Relaxed structures: Fm-3m NaCl(100) on Fm-3m CeO2(110)

4 cells of NaCl(100) on 3 of CeO2(110), with [001] along [001]; the film is strained by +3.6% and −2.3% in the plane and +0.1% along its normal. The learned potential PET-MAD placed the film on the substrate, for up to three pairs of terminations. DFT then relaxed up to 6 Å on each side of the interface, with the rest of the substrate held and the rest of the film rigid, and the same atoms of each slab alone.

The interface (30 Ce, 28 Cl, 28 Na and 60 O atoms), relaxed in r2SCAN+rVV10:
146
Lattice="0 5.4222 0 -11.5022 0 0 0 0 50.4" pbc="T T F"
O -7.668 1.415 6.881
O -3.834 1.415 6.881
O 0 1.415 6.881
O -7.677 3.987 6.885
O -3.842 3.987 6.885
O -0.008 3.987 6.885
Ce -9.584 2.706 7.009
Ce -5.75 2.706 7.009
Ce -1.916 2.706 7.009
Ce -7.668 5.419 8.645
Ce -3.833 5.419 8.645
Ce 0.001 5.419 8.645
O -9.583 1.36 8.756
O -5.748 1.36 8.756
O -1.915 1.36 8.756
O -9.585 4.057 8.756
O -5.751 4.057 8.756
O -1.917 4.057 8.756
O -7.668 1.354 10.672
O -3.833 1.354 10.672
O 0.001 1.354 10.672
Ce -9.585 2.711 10.716
Ce -5.751 2.711 10.716
Ce -1.917 2.711 10.716
O -7.669 4.06 10.671
O -3.835 4.06 10.671
O -0.001 4.06 10.671
Ce -7.668 0 12.58
Ce -3.834 0 12.58
Ce 0 0 12.58
O -9.585 1.355 12.58
O -5.751 1.355 12.58
O -1.917 1.355 12.58
O -9.585 4.067 12.58
O -5.751 4.067 12.58
O -1.917 4.067 12.58
O -7.668 1.355 14.497
O -3.834 1.355 14.497
O 0 1.355 14.497
Ce -9.585 2.711 14.497
Ce -5.751 2.711 14.497
Ce -1.917 2.711 14.497
O -7.668 4.067 14.497
O -3.834 4.067 14.497
O 0 4.067 14.497
Ce -7.668 0 16.414
Ce -3.834 0 16.414
Ce 0 0 16.414
O -9.585 1.355 16.414
O -5.751 1.355 16.414
O -1.917 1.355 16.414
O -9.585 4.067 16.414
O -5.751 4.067 16.414
O -1.917 4.067 16.414
O -7.668 1.355 18.331
O -3.834 1.355 18.331
O 0 1.355 18.331
Ce -9.585 2.711 18.331
Ce -5.751 2.711 18.331
Ce -1.917 2.711 18.331
O -7.668 4.067 18.331
O -3.834 4.067 18.331
O 0 4.067 18.331
Ce -7.666 0 20.224
Ce -3.83 0.002 20.216
O -9.593 1.358 20.246
O -5.776 1.355 20.25
O -1.951 4.066 20.248
Ce -0.005 5.422 20.221
O -1.886 1.356 20.252
O -9.578 4.071 20.251
O -5.722 4.066 20.25
O -3.826 1.339 22.09
O -7.623 4.08 22.14
O -0.041 4.084 22.111
O -11.483 1.367 22.215
O -7.7 1.358 22.186
Ce -9.582 2.736 22.221
Ce -5.759 2.696 22.235
O -3.83 4.054 22.248
Ce -1.909 2.702 22.253
Ce -11.485 0.014 23.944
O -5.659 1.28 23.938
O -9.607 4.162 23.867
Ce -3.848 5.411 23.931
Ce -7.678 0.01 23.954
O -2.063 1.286 24.014
O -9.548 1.302 24.223
O -5.876 4.122 24.194
O -1.731 4.113 24.168
Na -9.421 1.502 26.681
Na -6.394 3.784 26.655
Na -0.959 3.78 26.713
Cl -6.6 1.122 26.846
Cl -0.689 1.107 26.836
Cl -3.679 4.173 26.829
Cl -9.324 4.162 26.855
Na -3.571 1.476 27.014
Na -6.583 1.223 29.599
Na -0.694 1.217 29.623
Cl -9.401 1.312 29.613
Cl -3.623 1.314 29.643
Cl -6.472 3.933 29.581
Cl -0.809 3.928 29.553
Na -9.365 4.023 29.569
Na -3.66 4.032 29.657
Na -9.383 1.243 32.387
Cl -6.507 1.243 32.387
Na -3.632 1.243 32.387
Cl -0.756 1.243 32.387
Cl -9.383 3.954 32.387
Na -6.507 3.954 32.387
Cl -3.632 3.954 32.387
Na -0.756 3.954 32.387
Cl -9.383 1.243 35.165
Na -6.507 1.243 35.165
Cl -3.632 1.243 35.165
Na -0.756 1.243 35.165
Na -9.383 3.954 35.165
Cl -6.507 3.954 35.165
Na -3.632 3.954 35.165
Cl -0.756 3.954 35.165
Na -9.383 1.243 37.942
Cl -6.507 1.243 37.942
Na -3.632 1.243 37.942
Cl -0.756 1.243 37.942
Cl -9.383 3.954 37.942
Na -6.507 3.954 37.942
Cl -3.632 3.954 37.942
Na -0.756 3.954 37.942
Cl -9.382 1.245 40.706
Na -6.492 1.25 40.738
Cl -3.631 1.245 40.706
Na -0.741 1.25 40.738
Na -9.368 3.961 40.738
Cl -6.506 3.956 40.706
Na -3.617 3.961 40.738
Cl -0.755 3.956 40.706
Na -9.376 1.246 43.442
Na -3.625 1.246 43.442
Na -6.501 3.957 43.442
Na -0.75 3.957 43.442
Cl -6.501 1.244 43.547
Cl -0.75 1.244 43.547
Cl -9.377 3.955 43.547
Cl -3.626 3.955 43.547

The strained slab of Fm-3m NaCl(100) alone (28 Cl and 28 Na atoms), relaxed in r2SCAN+rVV10:
56
Lattice="0 5.4222 0 -11.5022 0 0 0 0 30.24" pbc="T T F"
Cl -6.517 1.293 6.741
Cl -0.759 1.289 6.742
Cl -9.391 4.004 6.738
Cl -3.637 4.002 6.745
Na -9.382 1.295 6.853
Na -3.626 1.293 6.851
Na -6.512 4.003 6.851
Na -0.759 4 6.851
Na -6.517 1.299 9.539
Na -0.771 1.293 9.548
Na -9.389 4.004 9.543
Na -3.639 4.005 9.542
Cl -9.397 1.292 9.579
Cl -3.644 1.294 9.576
Cl -6.522 4.009 9.582
Cl -0.768 4.003 9.579
Na -9.399 1.289 12.342
Cl -6.524 1.289 12.342
Na -3.648 1.289 12.342
Cl -0.772 1.289 12.342
Cl -9.399 4 12.342
Na -6.524 4 12.342
Cl -3.648 4 12.342
Na -0.772 4 12.342
Cl -9.399 1.289 15.119
Na -6.524 1.289 15.119
Cl -3.648 1.289 15.119
Na -0.772 1.289 15.119
Na -9.399 4 15.119
Cl -6.524 4 15.119
Na -3.648 4 15.119
Cl -0.772 4 15.119
Na -9.399 1.289 17.896
Cl -6.524 1.289 17.896
Na -3.648 1.289 17.896
Cl -0.772 1.289 17.896
Cl -9.399 4 17.896
Na -6.524 4 17.896
Cl -3.648 4 17.896
Na -0.772 4 17.896
Cl -9.399 1.291 20.66
Na -6.509 1.295 20.692
Cl -3.647 1.291 20.66
Na -0.758 1.295 20.692
Na -9.384 4.006 20.692
Cl -6.523 4.002 20.66
Na -3.633 4.006 20.692
Cl -0.772 4.002 20.66
Na -9.393 1.291 23.396
Na -3.642 1.291 23.396
Na -6.517 4.002 23.396
Na -0.766 4.002 23.396
Cl -6.518 1.29 23.502
Cl -0.767 1.29 23.502
Cl -9.394 4.001 23.502
Cl -3.642 4.001 23.502
